Relaxed point defects in SrAg9Ga2 (I41/amd)

Each is one defect in a periodic cell, named by the atoms that it adds and removes. Nearby atoms may have rearranged, and its site needn't be the most stable one. Unless it was free, the lattice is the bulk crystal's, which may come from another functional.

One interstitial H atom (Ag18Ga4HSr2), relaxed in r2SCAN with the lattice free:
25
Lattice="0 -0.0019 7.2951 5.6499 -5.6248 -18.2362 5.65 5.6248 18.2362" pbc="T T T"
Ga 8.462 -2.823 -9.122
Ag 5.637 -2.841 -8.189
Sr 5.637 -2.799 -4.546
Ag 2.288 -1.456 -4.136
Ag 8.986 -1.456 -4.136
Ag 1.36 -0.524 -1.357
Ag 9.914 -0.524 -1.357
Ga 5.637 -0.01 -0.004
Ag 3.33 -1.449 0.458
Ag 7.944 -1.449 0.458
Ag 4.234 0.525 2.262
Ag 7.04 0.525 2.262
H 5.637 -0.011 3.644
Ga 11.287 -0.011 3.644
Ag 4.234 -0.548 5.025
Ag 7.04 -0.548 5.025
Ag 3.33 1.426 6.83
Ag 7.944 1.426 6.83
Ag 1.36 0.501 8.644
Ag 9.914 0.501 8.644
Ga 8.462 2.802 9.114
Ag 2.288 1.433 11.423
Ag 8.986 1.433 11.423
Sr 5.637 2.776 11.834
Ag 5.637 2.818 15.477

One interstitial B atom (Ag54BGa12Sr6), relaxed in r2SCAN with the lattice free:
73
Lattice="0 -11.3178 0 5.5919 5.6589 10.9073 -0.087 22.6355 21.8599" pbc="T T T"
Ag -0.014 -2.834 4.537
Ag 1.368 -5.143 5.863
Ag 1.368 -0.525 5.863
Sr 0.006 2.825 6.373
Ag 3.299 -7.123 6.771
Ag 3.299 1.455 6.771
Ag 3.384 -4.265 7.604
Ag 3.384 -1.403 7.604
Ag 1.342 0.491 8.581
Ag 1.342 5.159 8.581
B 2.774 -2.834 9.076
Ga 2.774 2.825 9.076
Ag 4.205 0.491 9.571
Ag 4.205 5.159 9.571
Ag -0.036 2.825 9.988
Ag 2.164 -1.403 10.548
Ag 2.164 7.053 10.548
Ag 2.248 1.455 11.382
Ag 2.248 4.195 11.382
Sr 5.541 2.825 11.78
Ag 4.18 -0.525 12.289
Ag 4.18 6.175 12.289
Ga 2.716 8.484 12.823
Ag 1.31 6.157 13.222
Ag 1.31 10.811 13.222
Ag 5.561 -2.834 13.615
Ag 3.274 1.453 14.099
Ag 3.274 4.197 14.099
Ga 5.57 -0.004 14.53
Ga 5.57 5.654 14.53
Ag 3.288 7.101 15.057
Ag 3.288 9.867 15.057
Sr -0.061 8.484 15.459
Ag 1.313 5.149 15.898
Ag 1.313 11.819 15.898
Ga 2.774 2.825 16.392
Ag 4.213 5.135 16.858
Ag 4.213 11.833 16.858
Ag -0.014 14.143 17.21
Ag 2.239 7.109 17.716
Ag 2.239 9.859 17.716
Ga -0.066 11.243 18.178
Ga -0.066 17.043 18.178
Ag 2.208 12.755 18.652
Ag 2.208 15.53 18.652
Sr 5.518 2.825 19.053
Ag 4.181 6.176 19.539
Ag 4.181 10.792 19.539
Ga 2.73 8.484 20.006
Ag 1.279 10.792 20.473
Ag 1.279 17.494 20.473
Sr -0.058 14.143 20.959
Ag 3.252 12.755 21.36
Ag 3.252 15.53 21.36
Ga 5.526 5.725 21.834
Ga 5.526 11.243 21.834
Ag 3.221 9.859 22.297
Ag 3.221 18.427 22.297
Ag 5.475 14.143 22.802
Ag 1.247 11.833 23.155
Ag 1.247 16.453 23.155
Ga 2.686 14.143 23.62
Ag 4.147 11.819 24.114
Ag 4.147 16.467 24.114
Sr 5.521 19.802 24.553
Ag 2.172 18.418 24.955
Ag 2.172 21.185 24.955
Ag 2.186 15.514 25.913
Ag 2.186 24.089 25.913
Ag 4.15 17.475 26.79
Ag 4.15 22.128 26.79
Ga 2.745 19.802 27.189
Ag 5.497 25.46 30.024

One interstitial N atom (Ag54Ga12NSr6), relaxed in r2SCAN with the lattice free:
73
Lattice="-11.2705 0 0 -5.6352 -5.6357 10.8757 -22.541 0.0475 21.7761" pbc="T T T"
Ag -9.019 -1.407 3.196
Ag -2.273 -1.407 3.196
Ag -15.542 -0.521 4.992
Ag -7.02 -0.521 4.992
Ag -12.66 -0.496 5.908
Ag -9.902 -0.496 5.908
Ag -5.646 -2.839 6.345
Ga -16.916 -0.056 7.277
Ag -14.598 -1.477 7.744
Ag -7.964 -1.477 7.744
Sr -11.281 -2.85 8.175
N -11.281 -4.645 9.796
Sr -16.916 -2.82 9.975
Ag -13.608 -4.185 10.397
Ag -8.954 -4.185 10.397
Ag -20.249 -1.427 10.428
Ag -13.583 -1.427 10.428
Ga -11.281 -0.014 10.861
Ag -11.281 -2.797 11.851
Ag -18.293 -5.102 12.21
Ag -15.54 -5.102 12.21
Ag -18.291 -0.483 12.228
Ag -15.541 -0.483 12.228
Ga -19.735 -2.811 12.697
Ga -14.098 -2.811 12.697
Ag -12.679 -5.088 13.207
Ag -9.883 -5.088 13.207
Ag -23.922 -0.482 13.164
Ag -21.181 -0.482 13.164
Ag -16.916 -2.78 13.57
Ga -16.916 -5.517 14.509
Ag -19.221 -4.129 15.022
Ag -14.611 -4.129 15.022
Ag -19.184 -1.384 14.95
Ag -14.649 -1.384 14.95
Sr -22.551 -2.775 15.422
Sr -16.916 -2.795 17.239
Ag -24.874 -1.436 17.638
Ag -20.229 -1.436 17.638
Ag -24.815 -4.193 17.684
Ag -20.288 -4.193 17.684
Ga -22.551 -0.034 18.109
Ag -22.551 -2.791 19.034
Ag -18.291 -5.115 19.462
Ag -15.542 -5.115 19.462
Ag -29.58 -0.51 19.473
Ag -26.793 -0.51 19.473
Ga -25.409 -2.775 19.931
Ga -19.694 -2.775 19.931
Ag -23.934 -5.089 20.405
Ag -21.169 -5.089 20.405
Ag -23.927 -0.485 20.417
Ag -21.176 -0.485 20.417
Ag -28.187 -2.807 20.847
Ga -28.187 -0.284 22.047
Ag -25.9 -4.179 22.207
Ag -19.203 -4.179 22.207
Ag -30.57 -1.434 22.285
Ag -25.804 -1.434 22.285
Sr -22.551 -2.78 22.669
Sr -28.187 -2.764 24.489
Ag -31.496 -4.112 24.891
Ag -24.877 -4.112 24.891
Ga -22.551 -5.502 25.365
Ag -33.822 -2.759 26.317
Ag -29.564 -5.088 26.715
Ag -26.809 -5.088 26.715
Ga -31.007 -2.776 27.216
Ga -25.367 -2.776 27.216
Ag -32.446 -5.076 27.657
Ag -23.927 -5.076 27.657
Ag -37.194 -4.18 29.463
Ag -30.45 -4.18 29.463

One interstitial F atom (Ag54FGa12Sr6), relaxed in r2SCAN with the lattice free:
73
Lattice="0 -11.2835 0.0324 -5.68 5.611 10.8733 -22.7198 -0.0616 21.7791" pbc="T T T"
Ag -1.366 -10.795 1.383
Ag -1.353 -6.185 1.371
Ag -2.314 -4.262 3.178
Ag -2.295 -1.508 3.158
Ag -2.328 -7.147 4.129
Ag -2.27 1.38 4.058
Ag -4.293 -5.153 4.98
Ag -4.281 -0.57 4.958
Ag -5.667 -2.865 6.362
Ga -5.667 0.033 7.193
Ga -5.667 -5.593 7.294
Ag -7.953 -1.434 7.649
Ag -8.038 -4.189 7.777
Ag -5.667 -8.464 8.147
Ga -8.456 -8.467 9.096
Ag -7.032 0.517 9.477
Ag -7.044 -6.168 9.565
Sr -5.667 -2.877 9.963
Ag -8.752 -1.564 10.329
Ag -9.072 -4.3 10.486
Ga -11.347 -5.777 10.91
Ga -11.347 -10.989 11.094
Ag -8.951 1.352 11.328
Ag -9.011 -7.176 11.374
Ag -11.347 -3.007 12.109
Ga -8.537 -2.883 12.712
Ag -12.74 -0.617 13.14
Ag -9.955 -0.617 13.14
Ag -12.735 -5.265 13.209
Ag -9.959 -5.265 13.209
Sr -11.347 2.731 13.603
Ag -14.744 -4.293 14.964
Ag -14.686 -1.536 15.002
Sr -11.347 -2.88 15.447
Ag -12.734 -6.242 15.864
Ag -12.722 0.458 15.854
Ga -14.198 2.742 16.315
Ag -15.656 -6.219 16.83
Ag -15.638 0.442 16.789
Sr -17.027 -2.88 17.218
Ag -13.667 -4.215 17.62
Ag -13.642 -1.466 17.695
Sr -17.027 2.697 19.003
Ag -18.438 -5.098 19.474
Ag -15.616 -5.098 19.474
Ag -18.407 -0.597 19.48
Ag -15.648 -0.597 19.48
Ga -19.918 -2.856 19.969
Ag -17.027 -2.877 20.814
F -17.027 4.116 20.868
Ag -19.623 -7.236 21.235
Ag -19.302 1.311 21.36
Ag -19.424 -4.321 22.234
Ag -19.363 -1.565 22.248
Sr -22.707 -2.898 22.688
Ag -21.328 0.427 23.129
Ag -21.341 -6.247 23.15
Ga -19.837 2.728 23.585
Ag -22.707 2.722 24.465
Ag -20.399 -1.57 24.937
Ag -20.38 -4.324 24.957
Ga -22.707 -5.794 25.439
Ga -22.707 -0.175 25.399
Ag -22.707 -2.942 26.304
Ga -25.536 -2.93 27.221
Ag -24.096 -5.23 27.695
Ag -24.078 -0.608 27.703
Ag -26.067 1.396 28.493
Ag -26.092 -7.139 28.601
Ag -26.102 -1.495 29.428
Ag -26.016 -4.251 29.556
Ag -27.022 0.455 31.256
Ag -27.01 5.054 31.312

One interstitial He atom (Ag54Ga12HeSr6), relaxed in r2SCAN with the lattice free:
73
Lattice="-11.2385 0 -0.0003 -5.6188 5.6734 10.9392 0.0008 22.6941 21.8784" pbc="T T T"
Ag -8.969 4.206 4.109
Ag -2.32 4.207 4.109
Sr -5.644 2.836 4.679
Ag -7.947 4.219 6.83
Ag -3.342 4.219 6.83
Ga -5.645 5.691 7.288
Ag -7.943 7.135 7.76
Ag -3.347 7.135 7.761
Ag -12.631 5.207 8.647
Ag -9.896 5.207 8.647
Ag -15.51 5.125 9.565
Ag -7.018 5.125 9.565
He -11.264 8.529 10.031
Sr -5.645 8.512 10.02
Ag -13.618 7.118 10.472
Ag -8.91 7.118 10.472
Ag -8.906 9.906 10.472
Ag -2.384 9.906 10.472
Ag -7.01 10.847 12.292
Ag -4.279 10.847 12.292
Ag -11.264 8.507 12.433
Ga -14.089 8.51 12.743
Ga -8.439 8.511 12.744
Ag -12.646 10.861 13.23
Ag -9.882 10.861 13.23
Ag -5.644 8.51 13.653
Sr -0.026 14.183 13.684
Ag -7.945 12.805 14.107
Ag -3.344 12.806 14.107
Ga -5.644 11.35 14.571
Ag -5.645 14.183 15.405
Ag -12.639 11.86 15.939
Ag -9.889 11.86 15.939
Ag -9.888 16.507 15.941
Ag -1.401 16.507 15.941
Ga -8.467 14.183 16.391
Ga -2.821 14.184 16.392
Ag -15.5 11.846 16.846
Ag -7.027 11.846 16.846
Ag -7.027 16.521 16.845
Ag -4.262 16.521 16.845
Ag -11.264 14.184 17.339
Ga -11.264 17.007 18.227
Ag -13.561 15.561 18.699
Ag -8.967 15.561 18.699
Sr -5.644 14.183 18.772
Ag -0.025 19.859 19.147
Ag -7.012 17.487 19.587
Ag -4.277 17.487 19.587
Ga -8.375 19.859 20.033
Ga -2.914 19.859 20.034
Ag -12.637 17.573 20.503
Ag -9.89 17.572 20.503
Ag -5.645 19.86 20.947
Ga -5.645 17.11 21.897
Ga -5.644 22.62 21.895
Ag -14.572 18.488 22.347
Ag -7.955 18.488 22.347
Ag -7.952 21.231 22.345
Ag -3.337 21.231 22.345
Sr -11.264 19.858 22.774
Ag -9.898 23.196 23.23
Ag -1.391 23.196 23.231
Ag -7.026 23.177 24.172
Ag -4.262 23.177 24.173
Ag -13.565 21.233 25.044
Ag -8.962 21.233 25.044
Ga -11.263 22.685 25.508
Ag -13.556 24.159 25.986
Ag -8.97 24.159 25.986
Sr -11.263 25.531 28.275
Ag -14.578 24.15 28.707
Ag -7.949 24.15 28.707

One interstitial C atom (Ag54CGa12Sr6), relaxed in r2SCAN with the lattice free:
73
Lattice="-11.2691 0 0 -5.6345 5.6613 10.8819 0 22.6523 21.7601" pbc="T T T"
Sr -5.624 2.87 4.527
Ag -7.951 4.214 6.761
Ag -3.298 4.214 6.761
Ga -5.624 5.629 7.233
Ag -7.894 7.11 7.705
Ag -3.355 7.11 7.705
Ag -12.636 5.159 8.586
Ag -9.882 5.159 8.586
Ag -15.512 5.164 9.533
Ag -7.006 5.164 9.533
C -11.259 6.658 9.87
Sr -5.624 8.498 9.977
Ag -13.515 7.11 10.42
Ag -9.003 7.11 10.42
Ag -8.937 9.877 10.398
Ag -2.312 9.877 10.398
Ga -11.259 11.274 10.844
Ag -11.259 8.482 11.738
Ag -7.001 10.832 12.211
Ag -4.248 10.832 12.211
Ga -14.073 8.498 12.689
Ga -8.445 8.498 12.689
Ag -12.628 10.803 13.138
Ag -9.89 10.803 13.138
Ag -5.624 8.542 13.578
Sr -11.259 14.141 13.612
Ag -7.962 12.834 13.994
Ag -3.286 12.834 13.994
Ga -5.624 11.429 14.473
Ag -14.622 9.929 14.94
Ag -7.896 9.929 14.94
Ag -5.624 14.177 15.413
Ag -12.637 11.842 15.831
Ag -9.881 11.842 15.831
Ag -9.883 16.47 15.869
Ag -1.366 16.47 15.869
Ga -14.076 14.166 16.321
Ga -8.442 14.166 16.321
Ag -15.516 11.871 16.767
Ag -7.002 11.871 16.767
Ag -7.003 16.512 16.774
Ag -4.245 16.512 16.774
Ag -11.259 14.143 17.218
Ga -11.259 16.966 18.142
Ag -13.565 15.526 18.603
Ag -8.953 15.526 18.603
Sr -5.624 14.203 18.996
Ag -7.001 17.509 19.457
Ag -4.248 17.509 19.457
Ga -8.398 19.862 19.918
Ga -2.851 19.862 19.918
Ag -12.641 17.54 20.396
Ag -9.877 17.54 20.396
Ag -5.624 19.785 20.832
Ga -5.624 22.216 22.078
Ag -14.616 18.419 22.191
Ag -7.902 18.419 22.191
Ag -8.043 21.157 22.296
Ag -3.206 21.157 22.296
Sr -11.259 19.831 22.653
Ag -9.878 23.22 23.094
Ag -1.371 23.22 23.094
Ag -7.022 23.191 24.102
Ag -4.227 23.191 24.102
Ag -13.495 21.253 24.964
Ag -9.023 21.253 24.964
Ga -11.259 22.801 25.39
Ag -13.571 24.177 25.898
Ag -8.947 24.177 25.898
Sr -11.259 25.51 28.122
Ag -14.63 24.106 28.557
Ag -7.888 24.106 28.557
Ag -5.624 25.505 29.911

One interstitial O atom (Ag54Ga12OSr6), relaxed in r2SCAN with the lattice free:
73
Lattice="0 -11.2934 0.0246 -5.656 5.6234 10.8759 -22.6237 -0.0466 21.7763" pbc="T T T"
Ag -1.375 -10.786 1.397
Ag -1.372 -6.172 1.382
Ag -2.298 -4.243 3.216
Ag -2.312 -1.491 3.173
Ag -2.276 1.402 4.086
Ag -2.317 -7.141 4.177
Ag -4.281 -5.132 5.023
Ag -4.277 -0.542 4.975
Ag -5.656 -2.832 6.387
Ga -5.656 0.057 7.231
Ga -5.656 -5.574 7.328
Ag -7.925 -1.421 7.697
Ag -8 -4.172 7.797
Ag -5.656 -8.47 8.193
Ga -8.484 -8.476 9.112
Ag -7.026 0.523 9.528
Ag -7.035 -6.171 9.584
Sr -5.656 -2.841 10
Ag -8.851 -1.508 10.387
Ag -9.027 -4.257 10.494
Ga -11.312 -5.726 10.918
Ga -11.312 -11.048 11.157
Ag -8.996 -7.136 11.392
Ag -8.94 1.402 11.381
Ag -11.312 -2.913 11.975
Ga -8.497 -2.851 12.74
Ag -12.689 -5.199 13.212
Ag -9.935 -5.199 13.212
Ag -12.708 -0.588 13.221
Ag -9.916 -0.588 13.221
Sr -11.312 2.748 13.613
Ag -14.693 -4.268 14.986
Ag -14.651 -1.517 15.053
Sr -11.312 -2.868 15.459
Ag -12.691 -6.212 15.876
Ag -12.687 0.491 15.899
Ga -14.149 2.783 16.349
Ag -15.596 -6.202 16.836
Ag -15.586 0.479 16.826
Sr -16.968 -2.853 17.258
Ag -13.62 -4.198 17.647
Ag -13.59 -1.449 17.73
Sr -16.968 2.813 19.123
Ag -18.377 -5.098 19.481
Ag -15.559 -5.098 19.481
Ag -18.342 -0.557 19.507
Ag -15.594 -0.557 19.507
Ga -19.796 -2.852 19.987
Ag -21.245 -0.547 20.46
O -16.968 4.425 20.812
Ag -16.968 -2.888 20.858
Ag -19.429 -7.178 21.288
Ag -19.253 1.366 21.37
Ag -19.34 -4.268 22.281
Ag -19.284 -1.513 22.268
Sr -22.624 -2.877 22.714
Ag -21.249 0.461 23.149
Ag -21.252 -6.219 23.158
Ga -19.784 2.773 23.616
Ag -22.624 2.759 24.481
Ag -20.312 -1.537 24.949
Ag -20.326 -4.29 24.993
Ga -22.624 -0.145 25.414
Ga -22.624 -5.787 25.456
Ag -22.624 -2.903 26.349
Ga -25.443 -2.887 27.249
Ag -24.006 -5.191 27.726
Ag -23.996 -0.579 27.712
Ag -25.972 1.425 28.523
Ag -26.002 -7.119 28.63
Ag -26.011 -1.468 29.473
Ag -25.936 -4.219 29.574
Ag -26.91 0.477 31.304

One interstitial S atom (Ag54Ga12SSr6), relaxed in r2SCAN with the lattice free:
73
Lattice="-11.3047 0 0 -5.6524 -5.6676 10.9083 -22.6094 0.0458 21.8406" pbc="T T T"
Ag -8.96 -1.519 3.154
Ag -2.345 -1.519 3.154
Ga -11.305 -0.157 3.63
Ag -15.571 -0.504 4.995
Ag -7.039 -0.504 4.995
Ga -14.117 -2.842 5.471
Ga -8.493 -2.842 5.471
Ag -12.68 -0.522 5.946
Ag -9.93 -0.522 5.946
Ag -5.653 -2.841 6.383
Ag -14.738 -1.386 7.68
Ag -7.872 -1.386 7.68
Sr -11.305 -3.03 7.99
Sr -16.957 -2.851 10.02
S -11.305 -1.152 10.03
Ag -20.022 -1.514 10.375
Ag -13.893 -1.514 10.375
Ag -13.588 -4.25 10.503
Ag -9.022 -4.25 10.503
Ag -11.305 -2.902 12.079
Ag -18.334 -5.166 12.283
Ag -15.581 -5.166 12.283
Ag -18.329 -0.509 12.309
Ag -15.585 -0.509 12.309
Ga -19.784 -2.817 12.767
Ga -14.131 -2.817 12.767
Ag -12.682 -5.187 13.222
Ag -9.927 -5.187 13.222
Ag -24.029 -0.523 13.299
Ag -21.19 -0.523 13.299
Ag -16.957 -2.86 13.634
Ga -16.957 -0.149 14.602
Ag -19.203 -4.276 14.985
Ag -14.712 -4.276 14.985
Ag -19.298 -1.528 15.116
Ag -14.617 -1.528 15.116
Sr -22.61 -2.845 15.503
Sr -16.957 -2.801 17.309
Ag -24.957 -4.138 17.664
Ag -20.262 -4.138 17.664
Ag -24.86 -1.382 17.79
Ag -20.359 -1.382 17.79
Ga -22.61 -5.498 18.132
Ag -22.61 -2.777 19.103
Ag -18.383 -5.052 19.534
Ag -15.532 -5.052 19.534
Ag -29.645 -0.47 19.552
Ag -26.879 -0.47 19.552
Ga -25.453 -2.797 20.026
Ga -19.766 -2.797 20.026
Ag -23.98 -5.08 20.445
Ag -21.239 -5.08 20.445
Ag -23.992 -0.467 20.51
Ag -21.227 -0.467 20.51
Ag -28.262 -2.75 20.866
Ga -28.262 0.014 21.839
Ag -30.563 -1.404 22.305
Ag -25.961 -1.404 22.305
Ga -28.262 -4.963 22.359
Ag -25.792 -4.153 22.377
Ag -19.427 -4.153 22.377
Sr -22.61 -2.791 22.751
Sr -28.262 -2.752 24.662
Ag -31.661 -4.24 25.078
Ag -24.863 -4.24 25.078
Ag -33.914 -2.816 26.384
Ag -29.642 -5.102 26.874
Ag -26.881 -5.102 26.874
Ag -32.516 -5.171 27.746
Ag -24.008 -5.171 27.746
Ga -28.262 -5.518 29.176
Ag -37.211 -4.112 29.637
Ag -30.617 -4.112 29.637
